Relaxed structures: Fm-3m Au(111) on Pnma Pt3Ge2(100)

14 cells of Au(111) on 2 of Pt3Ge2(100), with [2-31] along [010]; the film is strained by +3.3% and −1.6% in the plane and −1.1% along its normal. The learned potential PET-MAD placed the film on the substrate, for up to three pairs of terminations. DFT then relaxed up to 6 Å on each side of the interface, with the rest of the substrate held and the rest of the film rigid, and the same atoms of each slab alone.

The interface (Au70Ge32Pt48), relaxed in r2SCAN+rVV10:
150
Lattice="0 7.5684 0 -13.758 0 0 0 0 35.84" pbc="T T F"
Pt -10.878 1.888 6.845
Pt -8.039 1.89 6.841
Pt -3.999 1.888 6.845
Pt -1.16 1.89 6.841
Ge -12.897 0.274 7.121
Ge -6.018 0.274 7.121
Ge -12.893 3.503 7.133
Ge -6.014 3.503 7.133
Ge -9.464 4.021 7.237
Ge -2.585 4.021 7.237
Ge -9.461 7.329 7.242
Ge -2.582 7.329 7.242
Pt -11.451 5.674 7.51
Pt -7.453 5.672 7.481
Pt -4.573 5.674 7.51
Pt -0.574 5.672 7.481
Pt -11.203 0.417 9.139
Pt -7.731 0.404 9.121
Pt -4.324 0.417 9.139
Pt -0.852 0.404 9.121
Pt -11.197 3.363 9.143
Pt -7.74 3.375 9.124
Pt -4.318 3.363 9.143
Pt -0.861 3.375 9.124
Ge -11.19 5.675 10.098
Ge -7.724 5.675 10.065
Ge -4.311 5.675 10.098
Ge -0.845 5.675 10.065
Ge -12.924 1.892 10.339
Ge -9.447 1.888 10.297
Ge -6.045 1.892 10.339
Ge -2.568 1.888 10.297
Pt -12.911 4.233 11.347
Pt -9.446 4.236 11.329
Pt -6.032 4.233 11.347
Pt -2.567 4.236 11.329
Pt -12.914 7.118 11.349
Pt -9.446 7.115 11.329
Pt -6.035 7.118 11.349
Pt -2.567 7.115 11.329
Pt -9.266 1.895 12.841
Pt -2.375 1.889 12.844
Pt -13.13 1.893 12.86
Pt -6.242 1.889 12.855
Ge -11.189 0.206 13.231
Ge -4.296 0.184 13.22
Ge -11.192 3.594 13.22
Ge -4.3 3.577 13.235
Ge -7.747 3.963 13.341
Ge -7.744 7.387 13.341
Ge -0.859 3.956 13.359
Ge -0.863 7.4 13.363
Pt -12.723 5.692 13.745
Pt -9.665 5.681 13.716
Pt -5.835 5.665 13.734
Pt -2.775 5.662 13.727
Pt -12.833 0.497 15.237
Pt -9.504 0.479 15.203
Pt -5.964 0.453 15.204
Pt -2.64 0.456 15.207
Pt -12.828 3.328 15.218
Pt -9.53 3.322 15.206
Pt -5.987 3.301 15.216
Pt -2.619 3.291 15.219
Ge -5.984 5.639 16.275
Ge -2.621 5.638 16.278
Ge -12.86 5.719 16.285
Ge -9.494 5.693 16.253
Ge -7.746 1.889 16.45
Ge -0.854 1.895 16.503
Ge -11.156 1.921 16.603
Ge -4.322 1.855 16.558
Pt -7.799 4.22 17.274
Pt -0.828 4.215 17.288
Pt -7.704 7.119 17.258
Pt -0.901 7.142 17.278
Pt -11.196 4.244 17.42
Pt -4.306 4.165 17.398
Pt -4.29 7.11 17.407
Pt -11.13 7.158 17.402
Au -7.77 1.859 19.136
Au -4.857 2.024 19.201
Au -10.699 1.661 19.273
Au -2.551 0.383 19.422
Au -2.169 3.103 19.402
Au -12.939 3.377 19.415
Au -13.393 0.666 19.459
Au -9.425 4.142 19.531
Au -6.086 7.111 19.513
Au -6.408 4.336 19.555
Au -0.882 5.668 19.643
Au -9.076 6.908 19.558
Au -3.788 5.426 19.696
Au -11.75 5.925 19.691
Au -11.972 0.315 21.839
Au -9.106 0.937 21.829
Au -6.174 1.407 21.756
Au -3.21 1.934 21.776
Au -0.274 2.423 21.8
Au -11.067 3.03 21.755
Au -8.03 3.541 21.84
Au -5.087 4.074 21.908
Au -2.213 4.615 21.904
Au -13.045 5.099 21.94
Au -10.047 5.696 21.916
Au -7.192 6.254 21.856
Au -4.236 6.905 21.901
Au -1.214 7.353 21.873
Au -7.471 0.361 24.188
Au -4.523 0.902 24.188
Au -1.575 1.442 24.188
Au -12.385 1.983 24.188
Au -9.437 2.523 24.188
Au -6.489 3.064 24.188
Au -3.541 3.605 24.188
Au -0.592 4.145 24.188
Au -11.402 4.686 24.188
Au -8.454 5.226 24.188
Au -5.506 5.767 24.188
Au -2.558 6.308 24.188
Au -13.368 6.848 24.188
Au -10.419 7.389 24.188
Au -2.894 0.368 26.529
Au -13.703 0.909 26.529
Au -10.755 1.449 26.529
Au -7.807 1.99 26.529
Au -4.859 2.53 26.529
Au -1.911 3.071 26.529
Au -12.721 3.612 26.529
Au -9.773 4.152 26.529
Au -6.824 4.693 26.529
Au -3.876 5.233 26.529
Au -0.928 5.774 26.529
Au -11.738 6.315 26.529
Au -8.79 6.855 26.529
Au -5.842 7.396 26.529
Au -12.072 0.379 28.923
Au -9.124 0.92 28.923
Au -6.176 1.461 28.923
Au -3.228 2.001 28.923
Au -0.28 2.542 28.923
Au -11.09 3.082 28.923
Au -8.142 3.623 28.923
Au -5.193 4.164 28.923
Au -2.245 4.704 28.923
Au -13.055 5.245 28.923
Au -10.107 5.785 28.923
Au -7.159 6.326 28.923
Au -4.211 6.867 28.923
Au -1.262 7.407 28.923

The strained slab of Fm-3m Au(111) alone (Au70), relaxed in r2SCAN+rVV10:
70
Lattice="0 7.5684 0 -13.758 0 0 0 0 23.04" pbc="T T F"
Au -2.82 0.244 6.841
Au -13.63 0.784 6.84
Au -10.682 1.325 6.841
Au -7.733 1.865 6.841
Au -4.786 2.406 6.841
Au -1.837 2.947 6.841
Au -12.647 3.488 6.84
Au -9.7 4.028 6.841
Au -6.752 4.569 6.841
Au -3.803 5.109 6.841
Au -0.855 5.65 6.841
Au -11.665 6.191 6.84
Au -8.717 6.731 6.841
Au -5.768 7.271 6.841
Au -12.022 0.297 9.197
Au -9.074 0.838 9.197
Au -6.125 1.377 9.197
Au -3.178 1.919 9.197
Au -0.229 2.459 9.197
Au -11.04 3 9.197
Au -8.091 3.54 9.197
Au -5.144 4.081 9.197
Au -2.195 4.622 9.197
Au -13.005 5.162 9.197
Au -10.057 5.703 9.197
Au -7.109 6.244 9.197
Au -4.16 6.784 9.197
Au -1.212 7.325 9.197
Au -7.469 0.344 11.522
Au -4.521 0.884 11.522
Au -1.573 1.425 11.522
Au -12.383 1.965 11.522
Au -9.434 2.506 11.522
Au -6.486 3.047 11.522
Au -3.538 3.587 11.522
Au -0.59 4.128 11.522
Au -11.4 4.669 11.522
Au -8.452 5.209 11.522
Au -5.504 5.75 11.522
Au -2.555 6.29 11.522
Au -13.365 6.831 11.522
Au -10.417 7.372 11.522
Au -2.891 0.351 13.863
Au -13.701 0.891 13.863
Au -10.753 1.432 13.863
Au -7.805 1.973 13.863
Au -4.857 2.513 13.863
Au -1.909 3.054 13.863
Au -12.718 3.594 13.863
Au -9.77 4.135 13.863
Au -6.822 4.676 13.863
Au -3.874 5.216 13.863
Au -0.926 5.757 13.863
Au -11.736 6.297 13.863
Au -8.787 6.838 13.863
Au -5.839 7.379 13.863
Au -12.07 0.362 16.257
Au -9.122 0.903 16.257
Au -6.174 1.443 16.257
Au -3.226 1.984 16.257
Au -0.277 2.525 16.257
Au -11.087 3.065 16.257
Au -8.139 3.606 16.257
Au -5.191 4.146 16.257
Au -2.243 4.687 16.257
Au -13.053 5.228 16.257
Au -10.105 5.768 16.257
Au -7.156 6.309 16.257
Au -4.208 6.849 16.257
Au -1.26 7.39 16.257

The interface (Au70Ge32Pt48), relaxed in r2SCAN+rVV10:
150
Lattice="0 7.5684 0 -13.758 0 0 0 0 35.84" pbc="T T F"
Pt -9.476 0.467 6.917
Pt -2.597 0.467 6.917
Pt -9.473 3.317 6.911
Pt -2.594 3.317 6.911
Pt -12.878 0.466 6.974
Pt -5.999 0.466 6.974
Pt -12.883 3.321 6.971
Pt -6.004 3.321 6.971
Ge -9.467 5.676 7.554
Ge -2.588 5.676 7.554
Ge -12.899 5.676 7.65
Ge -6.02 5.676 7.65
Ge -11.159 1.895 7.93
Ge -7.752 1.891 7.885
Ge -4.28 1.895 7.93
Ge -0.873 1.891 7.885
Pt -11.144 4.285 9.015
Pt -7.781 4.281 8.994
Pt -4.265 4.285 9.015
Pt -0.902 4.281 8.994
Pt -11.153 7.067 9.017
Pt -7.779 7.068 8.991
Pt -4.274 7.067 9.017
Pt -0.9 7.068 8.991
Pt -7.889 1.892 10.422
Pt -1.01 1.892 10.422
Pt -11.012 1.894 10.452
Pt -4.133 1.894 10.452
Ge -12.895 0.166 10.876
Ge -6.016 0.166 10.876
Ge -12.894 3.623 10.879
Ge -6.015 3.623 10.879
Ge -9.458 3.95 10.959
Ge -2.579 3.95 10.959
Ge -9.458 7.405 10.951
Ge -2.579 7.405 10.951
Pt -11.351 5.679 11.393
Pt -7.545 5.679 11.358
Pt -4.472 5.679 11.393
Pt -0.666 5.679 11.358
Pt -0.859 0.459 12.846
Pt -0.868 3.326 12.844
Pt -11.191 0.465 12.882
Pt -7.722 0.462 12.851
Pt -4.308 0.466 12.891
Pt -11.176 3.319 12.874
Pt -7.722 3.33 12.855
Pt -4.331 3.33 12.901
Ge -11.199 5.679 13.898
Ge -7.699 5.681 13.86
Ge -4.325 5.682 13.917
Ge -0.849 5.671 13.858
Ge -12.921 1.881 14.088
Ge -9.429 1.896 14.075
Ge -6.039 1.902 14.129
Ge -2.568 1.894 14.083
Pt -12.909 4.169 15.026
Pt -9.422 4.22 15.025
Pt -2.578 4.194 15.049
Pt -9.439 7.156 15.04
Pt -6.062 4.172 15.147
Pt -12.93 7.165 15.073
Pt -6.039 7.171 15.063
Pt -2.535 7.167 15.065
Pt -9.184 1.902 16.701
Pt -6.254 1.847 16.849
Pt -13.16 1.914 16.761
Pt -2.349 1.9 16.782
Ge -11.194 0.161 16.895
Ge -4.257 0.201 16.885
Ge -11.149 3.573 16.867
Ge -4.315 3.626 16.93
Ge -0.873 4.016 16.988
Ge -7.783 7.321 17.045
Ge -7.745 4.035 17.091
Ge -0.84 7.335 17.051
Pt -12.692 5.597 17.353
Pt -9.731 5.662 17.352
Pt -2.787 5.651 17.418
Pt -5.759 5.803 17.432
Au -10.999 1.724 19.128
Au -3.147 0.666 19.344
Au -2.128 3.351 19.322
Au -6.095 0.225 19.404
Au -0.131 1.219 19.427
Au -8.144 2.278 19.355
Au -5.072 2.861 19.372
Au -12.969 3.876 19.519
Au -8.976 7.147 19.548
Au -7.14 4.899 19.608
Au -1.052 6.117 19.559
Au -10.095 4.374 19.683
Au -4.165 5.534 19.735
Au -11.882 6.662 19.674
Au -1.552 0.169 21.819
Au -9.399 1.247 21.781
Au -6.445 1.783 21.753
Au -3.472 2.334 21.765
Au -0.553 2.818 21.816
Au -2.446 4.987 21.828
Au -12.33 0.712 21.85
Au -11.37 3.331 21.873
Au -8.391 3.889 21.89
Au -5.457 4.44 21.896
Au -13.301 5.53 21.881
Au -10.305 6.108 21.92
Au -7.362 6.654 21.856
Au -4.468 7.252 21.865
Au -10.702 0.173 24.178
Au -7.754 0.713 24.178
Au -4.806 1.254 24.178
Au -1.858 1.794 24.178
Au -12.668 2.335 24.178
Au -9.72 2.876 24.178
Au -6.772 3.416 24.178
Au -3.823 3.957 24.178
Au -0.875 4.497 24.178
Au -11.685 5.038 24.178
Au -8.737 5.579 24.178
Au -5.789 6.119 24.178
Au -2.841 6.66 24.178
Au -13.65 7.2 24.178
Au -6.125 0.18 26.519
Au -3.176 0.72 26.519
Au -0.228 1.261 26.519
Au -11.038 1.801 26.519
Au -8.09 2.342 26.519
Au -5.142 2.883 26.519
Au -2.194 3.423 26.519
Au -13.004 3.964 26.519
Au -10.055 4.505 26.519
Au -7.107 5.045 26.519
Au -4.159 5.586 26.519
Au -1.211 6.126 26.519
Au -12.021 6.667 26.519
Au -9.073 7.207 26.519
Au -1.545 0.191 28.912
Au -12.355 0.732 28.912
Au -9.407 1.272 28.912
Au -6.459 1.813 28.912
Au -3.511 2.353 28.912
Au -0.563 2.894 28.912
Au -11.372 3.435 28.912
Au -8.424 3.975 28.912
Au -5.476 4.516 28.912
Au -2.528 5.056 28.912
Au -13.338 5.597 28.912
Au -10.39 6.138 28.912
Au -7.442 6.678 28.912
Au -4.493 7.219 28.912
